Relaxed point defects in Sb8Se9S3 (P-1)

Each is one defect in a periodic cell, named by the atoms that it adds and removes. Nearby atoms may have rearranged, and its site needn't be the most stable one. Unless it was free, the lattice is the bulk crystal's, which may come from another functional.

One S vacancy (S11Sb32Se36, charge +2), loosely relaxed in r2SCAN+rVV10:
79
Lattice="3.9864 -0.0752 11.9269 7.8904 11.5431 -0.0121 -7.9058 11.5371 0.0012" pbc="T T T"
Sb 3.226 9.174 0.147
Sb -1.263 9.192 0.187
Sb -5.069 9.641 0.278
Sb -0.877 21.157 0.304
S 3.044 16.073 0.543
Se -1.019 4.313 0.642
S 2.992 4.447 0.589
Se -1.069 15.933 0.603
S -6.918 10.91 1.439
Se -3.02 10.862 1.408
Se 4.971 10.861 1.394
Sb -3.067 6.193 1.736
Sb 0.993 6.168 1.717
Sb -2.998 17.698 1.73
Sb 0.98 17.826 1.73
Se -0.947 8.064 2.493
Se 2.9 8.102 2.493
Se -0.988 19.588 2.459
Se 2.909 19.623 2.481
Se 0.975 2.136 3.442
Se 0.988 13.608 3.362
Se -2.939 13.7 3.437
Se 4.961 13.692 3.431
Sb -4.924 11.905 4.222
Sb 3.023 11.878 4.227
Sb -1.048 11.807 4.257
Sb 6.884 11.84 4.278
Se -1.004 16.677 4.345
Se -0.987 5.139 4.364
Se 2.967 5.121 4.414
Se 2.973 16.633 4.369
Se 1.003 9.97 5.391
S -2.967 10.137 5.435
Se 0.995 21.531 5.379
S 4.942 10.138 5.477
Sb 0.969 15.237 5.468
Sb 0.975 3.736 5.559
Sb -2.956 15.308 5.575
Sb 4.949 15.309 5.561
Sb -0.971 7.734 6.311
Sb 6.916 7.718 6.336
Sb 2.976 19.3 6.34
Sb 3.003 7.765 6.397
S -0.972 12.858 6.471
S 6.922 12.884 6.505
Se 2.957 1.486 6.571
Se 2.951 13.016 6.559
Se 4.959 6.322 7.541
Se 1.001 6.38 7.487
Se 1.002 17.885 7.456
Se 4.942 17.869 7.496
Sb 0.953 11.112 7.721
Sb 8.877 11.131 7.713
Sb -2.928 11.155 7.674
Sb 4.991 11.182 7.704
Se -1.009 9.281 8.474
Se 2.98 9.35 8.535
Se 6.912 9.287 8.497
Se 2.971 20.87 8.484
Se 0.999 3.378 9.422
Se 1.05 14.917 9.421
Se 5.002 15.071 9.432
Se 5.007 3.421 9.467
Sb 3.01 5.14 10.128
Sb 2.985 16.804 10.094
Sb 6.958 5.218 10.204
Sb 6.974 16.86 10.168
Se -0.961 12.12 10.402
S 3.023 0.67 10.525
Se 6.841 12.096 10.532
S 3.1 12.215 10.708
Se 4.978 7.141 11.25
Se 4.962 18.707 11.223
S 1.086 7.292 11.429
S 0.963 18.797 11.418
Sb 8.949 13.384 11.639
Sb 4.955 13.585 11.63
Sb 4.938 1.848 11.669
Sb 1.068 13.419 11.67

One S vacancy (S11Sb32Se36, charge -2), relaxed in r2SCAN+rVV10:
79
Lattice="3.9864 -0.0752 11.9269 7.8904 11.5431 -0.0121 -7.9058 11.5371 0.0012" pbc="T T T"
Sb -4.828 9.644 0.285
Sb -0.884 21.217 0.283
Sb -0.81 9.814 0.384
S 2.983 15.731 0.478
Se -0.965 4.122 0.599
S 2.976 4.465 0.584
Se -1.052 15.912 0.661
Sb 2.261 10.276 1.066
S -6.769 10.814 1.367
Se 5.156 10.921 1.522
Se -2.932 10.972 1.585
Sb -3.066 17.757 1.629
Sb -2.959 6.152 1.672
Sb 1.001 17.798 1.736
Sb 0.987 6.279 1.769
Se -1.035 8.02 2.426
Se -0.94 19.558 2.419
Se 3.033 19.549 2.462
Se 2.812 8.04 2.639
Se 0.961 13.608 3.344
Se 0.982 2.135 3.4
Se 4.951 13.7 3.387
Se -2.956 13.731 3.477
Sb 2.864 11.801 3.986
Sb -1.096 11.777 4.232
Sb 6.795 11.812 4.182
Sb -4.942 11.929 4.188
Se -0.996 5.075 4.405
Se 2.968 5.065 4.448
Se -0.971 16.609 4.377
Se 2.954 16.562 4.442
Se 0.997 9.979 5.278
S -2.959 10.12 5.411
S 4.981 10.061 5.421
Se 0.994 21.503 5.358
Sb 0.96 3.676 5.57
Sb 0.996 15.137 5.562
Sb 4.917 15.158 5.597
Sb -2.93 15.314 5.636
Sb -0.995 7.644 6.276
Sb 2.987 7.74 6.304
Sb 6.915 7.788 6.311
Sb 2.977 19.234 6.309
S 6.907 12.868 6.45
S -0.974 12.842 6.454
Se 2.947 13.031 6.542
Se 2.955 1.446 6.569
Se 1.002 6.355 7.476
Se 4.946 6.351 7.502
Se 1.004 17.906 7.469
Se 4.948 17.866 7.52
Sb 1.013 11.141 7.642
Sb 4.962 11.166 7.628
Sb -2.909 11.119 7.664
Sb 8.866 11.104 7.694
Se -0.971 9.267 8.404
Se 2.982 20.853 8.442
Se 2.98 9.333 8.451
Se 6.896 9.279 8.495
Se 1.027 3.309 9.376
Se 5.077 3.453 9.43
Se 1.031 15.03 9.449
Se 4.904 15.038 9.424
Sb 3.051 5.236 10.203
Sb 7.053 16.769 10.206
Sb 2.926 16.92 10.204
Sb 6.995 5.405 10.27
Se -0.861 12.041 10.356
S 3.078 0.617 10.523
Se 6.787 12.009 10.648
S 2.984 12.196 10.599
S 1.054 6.907 11.305
Se 4.916 7.138 11.259
S 0.974 18.67 11.318
Se 5.073 18.67 11.257
Sb 4.983 1.89 11.544
Sb 1.056 13.463 11.6
Sb 8.967 13.476 11.629
Sb 4.925 13.63 11.606

One S vacancy (S11Sb32Se36, charge +1, atomic moments summing to 0.5 μB), relaxed in r2SCAN+rVV10:
79
Lattice="3.9864 -0.0752 11.9269 7.8904 11.5431 -0.0121 -7.9058 11.5371 0.0012" pbc="T T T"
Sb -1.228 9.22 0.225
Sb -5.076 9.625 0.288
Sb 2.914 9.665 0.347
Sb -0.983 21.145 0.304
Se -1.021 4.342 0.646
S 2.952 4.424 0.575
Se -0.97 15.778 0.605
S 3.084 16.103 0.564
S -6.98 10.866 1.403
Se -3.027 10.864 1.417
Se 4.949 10.94 1.494
Sb -3.011 6.226 1.72
Sb 1.036 6.203 1.709
Sb -3.027 17.702 1.676
Sb 0.982 17.818 1.742
Se -1.024 19.565 2.449
Se 3 8.028 2.484
Se -0.881 8.113 2.537
Se 2.896 19.618 2.49
Se 0.974 2.122 3.445
Se 0.981 13.606 3.381
Se -2.936 13.693 3.443
Se 4.965 13.706 3.458
Sb -4.913 11.895 4.227
Sb 3.021 11.88 4.221
Sb -1.039 11.806 4.251
Sb 6.877 11.835 4.278
Se -0.99 5.125 4.373
Se 2.972 5.08 4.431
Se -0.994 16.647 4.363
Se 2.969 16.618 4.386
Se 1.009 9.97 5.372
S -2.97 10.118 5.421
S 4.936 10.129 5.448
Se 0.995 21.513 5.367
Sb 0.967 15.235 5.502
Sb 0.974 3.715 5.568
Sb -2.949 15.277 5.601
Sb 4.945 15.311 5.596
Sb -0.974 7.707 6.294
Sb 6.916 7.714 6.312
Sb 2.981 19.302 6.343
Sb 2.997 7.748 6.363
S -0.967 12.84 6.475
S 6.93 12.847 6.52
Se 2.95 1.477 6.572
Se 2.954 13 6.564
Se 4.953 6.321 7.52
Se 1.003 6.376 7.481
Se 1.001 17.883 7.456
Se 4.953 17.868 7.497
Sb -2.927 11.136 7.664
Sb 0.956 11.098 7.712
Sb 8.848 11.103 7.715
Sb 4.975 11.159 7.683
Se -1.006 9.27 8.458
Se 2.976 9.329 8.516
Se 6.893 9.267 8.472
Se 2.986 20.854 8.488
Se 1.042 3.411 9.414
Se 1.023 14.957 9.426
Se 5.053 15.042 9.427
Se 4.987 3.432 9.455
Sb 3.05 5.18 10.141
Sb 6.982 5.292 10.223
Sb 6.94 16.804 10.157
Sb 2.891 16.886 10.205
Se -0.973 12.102 10.387
Se 6.953 12.089 10.423
S 10.902 12.182 10.509
S 3.099 12.229 10.655
Se 5.004 7.187 11.256
S 1.037 18.562 11.313
Se 4.95 18.718 11.25
S 1.119 7.352 11.437
Sb 4.933 1.853 11.629
Sb 1.079 13.441 11.636
Sb 8.96 13.403 11.6
Sb 4.96 13.588 11.606

One S vacancy (S11Sb32Se36, charge -1, atomic moments summing to 0.5 μB), relaxed in r2SCAN+rVV10:
79
Lattice="3.9864 -0.0752 11.9269 7.8904 11.5431 -0.0121 -7.9058 11.5371 0.0012" pbc="T T T"
Sb -4.834 9.621 0.29
Sb -0.812 9.681 0.299
Sb -0.893 21.238 0.308
S 2.982 15.76 0.491
Se -0.973 4.096 0.59
S 2.981 4.459 0.553
Se -1.045 15.906 0.644
Sb 2.123 10.424 1.146
S -6.757 10.816 1.382
Se -2.891 10.946 1.549
Sb -2.975 6.12 1.641
Se 5.151 10.943 1.557
Sb -3.037 17.737 1.57
Sb 1.009 6.281 1.726
Sb 1.005 17.801 1.717
Se -1.014 8.016 2.402
Se -0.946 19.551 2.41
Se 2.835 8.09 2.468
Se 3.041 19.538 2.454
Se 0.982 2.142 3.394
Se 0.975 13.642 3.398
Se 4.951 13.727 3.448
Se -2.945 13.729 3.463
Sb 6.815 11.832 4.215
Sb -4.934 11.928 4.173
Sb 2.935 11.905 4.188
Sb -1.077 11.801 4.264
Se -1 5.095 4.401
Se 2.962 5.093 4.412
Se -0.989 16.643 4.357
Se 2.958 16.594 4.447
Se 0.999 9.979 5.33
S -2.958 10.132 5.409
S 4.96 10.116 5.437
Se 0.995 21.514 5.352
Sb 0.97 3.691 5.554
Sb 0.961 15.224 5.561
Sb 4.935 15.234 5.638
Sb -2.954 15.329 5.61
Sb -0.986 7.66 6.282
Sb 2.984 7.741 6.306
Sb 6.907 7.778 6.299
Sb 2.982 19.255 6.309
S -0.982 12.85 6.483
S 6.922 12.889 6.479
Se 2.955 1.452 6.555
Se 2.948 13.039 6.585
Se 4.943 6.344 7.493
Se 1.008 6.359 7.477
Se 0.992 17.911 7.452
Se 4.946 17.876 7.527
Sb -2.924 11.142 7.656
Sb 0.967 11.094 7.701
Sb 8.871 11.113 7.688
Sb 4.989 11.157 7.675
Se -0.994 9.258 8.428
Se 2.977 20.861 8.444
Se 2.987 9.322 8.458
Se 6.9 9.273 8.482
Se 0.999 3.26 9.383
Se 5.071 3.419 9.418
Se 1.037 14.999 9.43
Se 4.941 14.989 9.42
Sb 3.037 5.194 10.176
Sb 7.012 5.337 10.212
Sb 7.054 16.756 10.199
Sb 2.93 16.914 10.183
Se -0.868 12.026 10.359
S 3.084 0.619 10.546
S 2.979 12.184 10.586
Se 6.734 11.879 10.729
Se 4.902 7.116 11.215
S 1.014 18.628 11.249
Se 5.065 18.667 11.235
S 1.053 6.894 11.28
Sb 5.004 1.88 11.56
Sb 1.049 13.418 11.608
Sb 4.891 13.612 11.599
Sb 9.005 13.454 11.663

One Se vacancy (S12Sb32Se35, charge +2), relaxed in r2SCAN+rVV10:
79
Lattice="3.9864 -0.0752 11.9269 7.8904 11.5431 -0.0121 -7.9058 11.5371 0.0012" pbc="T T T"
Sb 0.928 13.044 0.07
Sb -1.047 9.498 0.298
Sb 2.994 9.525 0.252
Sb -4.995 9.623 0.296
Sb -0.957 21.142 0.302
S 2.974 4.384 0.525
S 2.929 16.019 0.54
Se -1.005 4.258 0.604
Se -0.93 15.871 0.557
S -6.926 10.848 1.391
S 0.976 10.776 1.365
Se -2.934 10.937 1.51
Se 4.874 10.95 1.484
Sb -3.078 6.086 1.702
Sb 1.013 6.151 1.689
Sb -2.961 17.594 1.661
Sb 0.977 17.841 1.734
Se -0.999 7.968 2.418
Se 2.98 7.994 2.4
Se -1.064 19.565 2.448
Se 2.975 19.596 2.479
Se 0.989 2.127 3.425
Se 0.994 13.643 3.445
Se 4.973 13.71 3.445
Se -2.93 13.72 3.461
Sb -4.893 11.91 4.231
Sb 3.024 11.886 4.245
Sb -1.04 11.815 4.295
Sb 6.906 11.833 4.26
Se -0.985 5.138 4.377
Se 2.966 5.113 4.416
Se 2.976 16.634 4.412
Se -0.978 16.674 4.365
Se 0.996 9.969 5.367
S -2.96 10.149 5.446
S 4.952 10.102 5.435
Se 1.013 21.518 5.37
Sb 0.98 3.713 5.546
Sb 0.98 15.249 5.544
Sb -2.948 15.325 5.594
Sb 4.96 15.294 5.585
Sb -1.005 7.679 6.35
Sb 6.931 7.742 6.328
Sb 2.986 7.775 6.373
Sb 3.022 19.245 6.377
S -0.975 12.863 6.517
S 6.939 12.857 6.486
Se 2.961 1.488 6.578
Se 2.962 13.013 6.586
Se 4.956 6.34 7.513
Se 0.999 6.364 7.508
Se 1.014 17.882 7.487
Se 4.953 17.817 7.577
Sb 0.958 11.101 7.709
Sb 4.982 11.147 7.661
Sb 8.891 11.099 7.71
Sb -2.92 11.165 7.686
Se -1.005 9.283 8.485
Se 2.983 9.336 8.51
Se 6.913 9.281 8.486
Se 2.982 20.862 8.5
Se 4.99 3.389 9.435
Se 0.986 3.474 9.42
Se 1.048 15.011 9.412
Sb 3.051 5.177 10.112
Sb 6.894 5.237 10.163
Sb 2.757 17.027 10.216
Sb 7.155 17.065 10.296
Se -0.92 12.114 10.422
Se 6.812 12.254 10.361
S 10.855 12.222 10.548
S 3.067 12.28 10.512
Se 4.979 7.147 11.237
S 1.011 7.056 11.324
S 1.041 18.574 11.287
Se 4.955 18.854 11.284
Sb 4.935 1.844 11.64
Sb 1.081 13.503 11.627
Sb 8.926 13.513 11.624

One Se vacancy (S12Sb32Se35, charge -2), relaxed in r2SCAN+rVV10:
79
Lattice="3.9864 -0.0752 11.9269 7.8904 11.5431 -0.0121 -7.9058 11.5371 0.0012" pbc="T T T"
Sb 2.899 9.741 0.249
Se -0.56 15.425 0.295
Sb -5.024 9.518 0.351
Sb -0.959 9.582 0.39
Sb -1.005 21.098 0.392
S 2.879 4.517 0.616
Se -1.082 4.397 0.722
S 3.014 16.151 0.745
S 1.022 10.98 1.306
S 0.905 22.385 1.406
Se -3.061 10.933 1.563
Se 4.898 10.966 1.577
Sb 4.786 6.285 1.679
Sb 1.012 17.717 1.713
Sb -3.019 6.279 1.765
Sb 0.939 6.273 1.78
Se 2.991 8.022 2.539
Se -1.077 19.568 2.513
Se -0.935 8.141 2.621
Se 2.823 19.617 2.568
Se 1.005 2.09 3.485
Se -2.908 13.688 3.474
Se 1.044 13.651 3.454
Se 5.01 13.68 3.51
Sb 3.009 11.864 4.23
Sb -0.934 11.802 4.29
Sb 6.943 11.767 4.284
Sb -4.86 11.876 4.252
Se -0.947 5.09 4.399
Se -0.947 16.569 4.397
Se 2.998 5.018 4.463
Se 3.013 16.597 4.456
Se 1.031 9.96 5.376
S 4.986 10.068 5.442
Se 1.047 21.452 5.359
S -2.897 10.108 5.452
Sb 1.011 3.698 5.616
Sb 1 15.211 5.605
Sb 4.995 15.289 5.63
Sb -2.908 15.164 5.662
Sb 6.951 7.677 6.227
Sb -0.929 7.748 6.332
Sb 3.014 7.673 6.265
Sb 3.048 19.284 6.379
S 6.964 12.766 6.548
S -0.965 12.903 6.492
Se 3.004 1.46 6.607
Se 3.013 12.943 6.621
Se 1.037 17.896 7.446
Se 1.038 6.347 7.464
Se 4.979 6.336 7.498
Se 5.019 17.837 7.534
Sb -2.846 11.128 7.695
Sb 5.04 11.101 7.673
Sb 8.872 11.031 7.785
Sb 1.132 11.057 7.856
Se 6.95 9.188 8.428
Se -0.96 9.234 8.529
Se 3.027 9.233 8.453
Se 3.046 20.822 8.538
Se 0.828 14.988 9.402
Se 0.947 3.456 9.486
Se 4.871 3.582 9.535
Sb 2.892 16.615 9.97
Sb 4.85 14.517 10.158
Sb 2.86 5.344 10.269
Sb 6.944 5.428 10.306
S 2.55 11.902 10.316
Se 7.22 11.862 10.307
Sb 6.782 16.743 10.294
Se -1.151 12.099 10.388
S 3.025 0.671 10.541
Se 4.897 7.293 11.336
Se 4.883 18.759 11.305
S 0.946 18.678 11.368
S 1.045 7.342 11.536
Sb 0.988 13.229 11.535
Sb 4.883 1.943 11.629
Sb 8.909 13.305 11.581

One Se vacancy (S12Sb32Se35, charge -1, atomic moments summing to 0.5 μB), loosely relaxed in r2SCAN+rVV10:
79
Lattice="3.9864 -0.0752 11.9269 7.8904 11.5431 -0.0121 -7.9058 11.5371 0.0012" pbc="T T T"
Sb 2.836 9.747 0.206
Sb -5.045 9.548 0.321
Sb -0.992 9.565 0.314
Sb -1 21.094 0.332
S 2.857 4.48 0.575
Se -1.068 4.38 0.671
Se -0.971 15.726 0.657
S 2.957 15.976 0.731
S 0.96 10.912 1.311
S 0.894 22.374 1.377
Se -3.049 10.933 1.508
Se 4.865 10.987 1.483
Sb -3.121 17.713 1.641
Sb -3.056 6.234 1.718
Sb 0.934 6.28 1.72
Sb 0.94 17.787 1.777
Se 2.985 8.056 2.391
Se -0.98 8.112 2.534
Se -1.109 19.56 2.483
Se 2.866 19.631 2.537
Se 1.031 2.096 3.447
Se 1.064 13.641 3.445
Se -2.874 13.697 3.459
Se 5.035 13.689 3.498
Sb -4.825 11.88 4.237
Sb 3.05 11.873 4.232
Sb -0.925 11.804 4.284
Sb 6.966 11.793 4.26
Se -0.935 5.111 4.368
Se 3.026 5.056 4.413
Se -0.909 16.605 4.413
Se 3.034 16.597 4.454
Se 1.05 9.966 5.386
S -2.884 10.117 5.437
S 5.019 10.064 5.44
Se 1.087 21.492 5.365
Sb 1.036 3.721 5.562
Sb -2.891 15.213 5.625
Sb 1.037 15.198 5.596
Sb 5.028 15.31 5.627
Sb -0.932 7.721 6.338
Sb 3.038 7.722 6.282
Sb 6.996 7.685 6.296
Sb 3.078 19.248 6.388
S 6.998 12.782 6.519
S -0.932 12.89 6.491
Se 3.024 1.475 6.582
Se 3.036 12.953 6.617
Se 5.005 6.346 7.498
Se 1.063 6.354 7.458
Se 1.08 17.875 7.497
Se 5.028 17.822 7.569
Sb -2.817 11.135 7.68
Sb 5.08 11.113 7.66
Sb 8.931 11.078 7.729
Sb 1.129 11.075 7.81
Se -0.943 9.248 8.507
Se 6.99 9.235 8.464
Se 3.049 9.266 8.467
Se 3.069 20.84 8.51
Se 0.882 15.001 9.438
Se 0.955 3.468 9.451
Se 4.849 3.528 9.471
Sb 6.839 5.28 10.209
Sb 2.769 5.405 10.249
Se 6.967 12.156 10.31
Sb 6.673 16.488 10.289
Sb 2.787 16.764 10.269
Se -1.096 12.075 10.377
S 2.758 12.103 10.378
S 10.866 12.197 10.489
Sb 4.985 14.083 11.109
Se 4.903 7.287 11.275
S 1.046 18.535 11.261
Se 4.885 18.727 11.317
S 0.983 7.193 11.429
Sb 4.867 1.924 11.575
Sb 1.006 13.267 11.566
Sb 8.91 13.374 11.59

One Sb vacancy (S12Sb31Se36, charge -3), relaxed in r2SCAN+rVV10:
79
Lattice="3.9864 -0.0752 11.9269 7.8904 11.5431 -0.0121 -7.9058 11.5371 0.0012" pbc="T T T"
Sb 2.937 9.58 0.231
Sb -4.959 9.516 0.26
Sb -0.949 9.587 0.262
Sb -0.975 21.027 0.318
S 2.955 4.457 0.615
Se -0.977 15.787 0.642
S 2.944 15.934 0.563
Se -0.978 4.282 0.658
S -6.911 10.775 1.313
S 0.996 10.797 1.342
Se -2.962 10.915 1.487
Se 4.912 10.905 1.493
Sb -2.955 6.153 1.749
Sb 4.795 6.14 1.78
Sb 0.987 6.194 1.756
Sb 1.005 17.759 1.757
Se -1.019 8.035 2.417
Se 2.953 8.056 2.445
Se -0.998 19.558 2.503
Se 2.958 19.588 2.498
Se 0.997 13.603 3.45
Se -2.968 13.742 3.435
Se 0.961 2.226 3.527
Se 4.996 13.741 3.458
Sb -5.021 12.06 4.135
Sb 6.996 11.985 4.174
Se -1.153 5.313 4.342
Se 3.175 5.31 4.308
Sb -1.061 11.773 4.301
Sb 3.042 11.852 4.259
Se -0.907 16.633 4.377
Se 2.908 16.606 4.42
Se 0.996 9.952 5.333
Se 0.999 21.485 5.342
S 4.917 10.041 5.451
S -2.937 10.079 5.45
Sb -3.011 15.44 5.526
Sb 0.983 15.209 5.56
Sb 5.027 15.451 5.555
Sb -0.961 7.582 6.3
Sb 2.97 7.63 6.322
Sb 6.914 7.765 6.321
Sb 2.997 19.345 6.373
S -0.998 12.827 6.5
S 6.92 12.792 6.514
Se 2.936 1.464 6.567
Se 2.977 12.964 6.586
Se 1.005 6.174 7.387
Se 4.963 6.322 7.547
Se 1.002 17.909 7.464
Sb 4.984 11.147 7.63
Sb -2.958 11.197 7.632
Sb 8.855 11.197 7.626
Se 4.927 17.869 7.562
Sb 0.965 10.964 7.745
Se -1.002 9.228 8.493
Se 2.961 9.263 8.514
Se 6.911 9.274 8.465
Se 2.972 20.882 8.493
Se 1.041 3.424 9.45
Se 4.984 15.014 9.433
Se 5.015 3.448 9.508
Se 1.005 14.987 9.46
Sb 3.005 5.223 10.166
Sb 2.963 16.787 10.197
Sb 7.034 5.372 10.273
Sb 7.065 16.888 10.254
Se -0.945 12.078 10.402
Se 6.965 12.112 10.376
S 2.989 12.22 10.552
S 10.895 12.188 10.552
S 1.018 7.054 11.347
Se 4.964 7.188 11.297
Se 4.972 18.747 11.297
S 1.017 18.594 11.35
Sb 8.944 13.417 11.632
Sb 4.936 13.528 11.587
Sb 4.943 1.852 11.657
Sb 1.051 13.4 11.653

One Sb vacancy (S12Sb31Se36, charge -2, atomic moments summing to 0.7 μB), relaxed in r2SCAN+rVV10:
79
Lattice="3.9864 -0.0752 11.9269 7.8904 11.5431 -0.0121 -7.9058 11.5371 0.0012" pbc="T T T"
Sb -4.966 9.51 0.274
Sb -0.949 9.583 0.28
Sb 2.942 9.59 0.261
Sb -0.964 21.055 0.334
S 2.955 4.459 0.607
Se -0.987 15.769 0.633
S 2.942 15.915 0.555
Se -0.968 4.282 0.657
S -6.901 10.789 1.338
S 0.994 10.792 1.365
Se -2.969 10.913 1.494
Se 4.924 10.921 1.518
Sb -2.958 6.144 1.73
Sb 1.001 6.193 1.748
Sb 1.001 17.757 1.747
Sb -3.096 17.672 1.752
Se -1.023 8.015 2.428
Se 2.967 8.041 2.461
Se -0.998 19.55 2.496
Se 2.953 19.573 2.498
Se 0.998 13.624 3.443
Se -2.977 13.751 3.441
Se 5.008 13.76 3.476
Se 0.957 2.261 3.551
Sb 6.972 12.012 4.248
Sb -5.01 12.085 4.185
Se 3.112 5.26 4.34
Sb -1.063 11.8 4.276
Sb 3.037 11.882 4.254
Se -1.095 5.26 4.381
Se -0.929 16.634 4.375
Se 2.915 16.608 4.423
Se 1.003 9.962 5.286
S -2.961 10.106 5.407
S 4.938 10.079 5.433
Se 0.989 21.498 5.353
Sb 0.97 15.218 5.567
Sb -3.018 15.441 5.563
Sb 5.013 15.451 5.599
Sb -0.959 7.553 6.271
Sb 2.971 7.603 6.29
Sb 6.921 7.764 6.311
Sb 2.987 19.34 6.353
S -0.994 12.827 6.491
Se 2.925 1.482 6.603
S 6.929 12.82 6.565
Se 2.973 12.976 6.59
Se 1.006 6.214 7.413
Se 4.956 6.321 7.535
Se 1.003 17.913 7.462
Se 4.933 17.874 7.547
Sb 4.98 11.144 7.641
Sb -2.959 11.192 7.611
Sb 0.976 10.973 7.697
Sb 8.855 11.178 7.663
Se -0.998 9.237 8.434
Se 2.966 9.261 8.465
Se 6.902 9.27 8.467
Se 2.979 20.875 8.481
Se 1.044 3.42 9.443
Se 1 14.982 9.446
Se 4.985 15.001 9.426
Se 5.021 3.451 9.498
Sb 3.013 5.215 10.168
Sb 2.962 16.772 10.191
Sb 7.038 5.374 10.268
Sb 7.055 16.873 10.254
Se -0.957 12.054 10.379
Se 6.971 12.103 10.387
S 2.987 12.201 10.543
S 10.902 12.183 10.547
Se 4.97 7.194 11.297
Se 4.966 18.741 11.29
S 1.014 7.045 11.352
S 1.027 18.584 11.351
Sb 4.954 1.846 11.631
Sb 1.045 13.38 11.629
Sb 8.953 13.424 11.627
Sb 4.931 13.523 11.584

One interstitial S atom (S13Sb32Se36, charge -2), relaxed in r2SCAN+rVV10:
81
Lattice="3.9864 -0.0752 11.9269 7.8904 11.5431 -0.0121 -7.9058 11.5371 0.0012" pbc="T T T"
Sb -0.622 21.134 0.098
Sb -1.232 9.46 0.236
Sb -4.89 9.48 0.378
S 2.909 15.519 0.374
Sb 2.69 9.994 0.542
S 2.956 4.554 0.606
Se -1.019 15.772 0.631
Se -0.833 4.276 0.68
S 0.445 10.726 1.444
S -6.737 10.763 1.415
Se 5.444 10.828 1.384
S 2.903 12.34 1.505
Se -3.055 10.905 1.593
Sb -2.991 17.81 1.632
Sb -2.931 5.962 1.688
Sb 1.061 6.268 1.679
Sb 1.009 17.643 1.702
Se -0.851 19.503 2.318
Se -1.194 7.873 2.412
Se 2.993 19.424 2.495
Se 3.013 8.184 2.551
Se 0.95 2.138 3.473
Se -2.963 13.737 3.502
Se 0.905 13.746 3.609
Se 4.955 13.789 3.595
Sb -4.928 11.925 4.247
Sb 6.851 11.863 4.298
Sb 2.938 12.07 4.256
Se -1.014 5.113 4.449
Se 2.93 5.085 4.427
Sb -1.066 11.846 4.358
Se -1.013 16.651 4.45
Se 2.912 16.572 4.571
Se 0.976 21.515 5.328
Se 0.957 9.971 5.391
S -2.988 10.122 5.456
S 4.931 10.087 5.476
Sb 0.96 3.744 5.635
Sb -2.991 15.33 5.659
Sb 0.903 15.261 5.788
Sb 4.932 15.344 5.792
Sb -0.989 7.782 6.297
Sb 2.96 7.774 6.29
Sb 6.869 7.755 6.284
Sb 2.965 19.252 6.314
Se 2.936 1.463 6.613
S 6.916 12.843 6.563
S -1.026 12.875 6.591
Se 2.929 13.097 6.738
Se 0.981 6.389 7.458
Se 4.915 6.364 7.506
Se 4.924 17.901 7.536
Se 0.956 17.953 7.504
Sb -2.975 11.121 7.728
Sb 4.939 11.13 7.69
Sb 8.823 11.091 7.688
Sb 0.968 11.108 7.766
Se -1.029 9.243 8.5
Se 2.953 9.293 8.469
Se 6.881 9.257 8.475
Se 2.946 20.825 8.455
Se 4.912 14.906 9.338
Se 1.22 3.301 9.41
Se 5.085 3.451 9.452
Se 0.961 15.01 9.467
Sb 7.083 16.569 10.107
Sb 2.999 5.139 10.167
Se 7.04 12.156 10.201
Sb 3.016 16.767 10.176
Sb 7.054 5.419 10.268
S 3.244 0.479 10.449
Se -0.909 11.976 10.356
S 2.835 12.038 10.467
Se 5.132 18.49 11.22
S 0.951 6.758 11.327
Se 4.992 7.354 11.299
S 1.075 18.63 11.283
Sb 5.03 1.807 11.513
Sb 1.08 13.306 11.565
Sb 5.106 13.502 11.602
Sb 8.956 13.043 11.845

One interstitial S atom (S13Sb32Se36, charge -1, atomic moments summing to 0.7 μB), loosely relaxed in r2SCAN+rVV10:
81
Lattice="3.9864 -0.0752 11.9269 7.8904 11.5431 -0.0121 -7.9058 11.5371 0.0012" pbc="T T T"
Sb -0.624 21.136 0.1
Sb -1.24 9.473 0.228
Sb -4.89 9.503 0.373
S 2.898 15.508 0.424
Sb 2.682 9.974 0.508
S 2.96 4.544 0.596
Se -0.994 15.754 0.626
Se -0.859 4.267 0.692
S 0.453 10.702 1.447
S -6.746 10.777 1.406
Se 5.421 10.82 1.381
S 2.897 12.303 1.51
Se -3.048 10.919 1.588
Sb -2.993 17.792 1.623
Sb -2.944 5.978 1.706
Sb 1.061 6.247 1.664
Sb 1.015 17.667 1.707
Se -0.861 19.506 2.313
Se -1.193 7.87 2.394
Se 3.017 8.159 2.518
Se 2.988 19.45 2.497
Se 0.951 2.134 3.464
Se -2.96 13.741 3.497
Se 0.915 13.743 3.604
Se 4.95 13.776 3.59
Sb -4.925 11.93 4.25
Sb 6.858 11.852 4.306
Sb 2.939 12.069 4.288
Se -1.013 5.119 4.438
Se 2.93 5.091 4.43
Sb -1.065 11.85 4.358
Se -1.003 16.658 4.444
Se 2.918 16.587 4.562
Se 0.977 21.51 5.325
Se 0.958 9.972 5.387
S -2.987 10.127 5.453
S 4.932 10.092 5.473
Sb 0.96 3.734 5.62
Sb -2.987 15.331 5.651
Sb 0.91 15.272 5.777
Sb 4.941 15.353 5.77
Sb 6.871 7.748 6.292
Sb -0.987 7.774 6.298
Sb 2.961 7.764 6.304
Sb 2.967 19.256 6.324
Se 2.941 1.474 6.613
S 6.921 12.841 6.563
S -1.02 12.876 6.591
Se 2.93 13.09 6.753
Se 0.975 6.385 7.473
Se 4.915 6.357 7.516
Se 0.961 17.948 7.509
Se 4.928 17.891 7.537
Sb -2.969 11.122 7.719
Sb 4.945 11.125 7.694
Sb 8.826 11.087 7.686
Sb 0.967 11.102 7.76
Se -1.033 9.244 8.496
Se 2.956 9.295 8.476
Se 6.886 9.257 8.478
Se 2.951 20.829 8.463
Se 4.931 14.901 9.332
Se 1.185 3.329 9.411
Se 5.068 3.457 9.449
Se 0.967 15.011 9.466
Sb 3 5.142 10.193
Se 7.059 12.15 10.2
Sb 7.071 16.56 10.179
Sb 3.007 16.753 10.176
Sb 7.047 5.424 10.258
Se -0.909 12.004 10.344
S 3.227 0.498 10.448
S 2.86 12.062 10.481
Se 5.138 18.533 11.21
S 0.934 6.77 11.326
Se 4.974 7.324 11.271
S 1.092 18.605 11.266
Sb 5.021 1.815 11.525
Sb 1.082 13.317 11.577
Sb 5.112 13.499 11.598
Sb 8.956 13.035 11.858
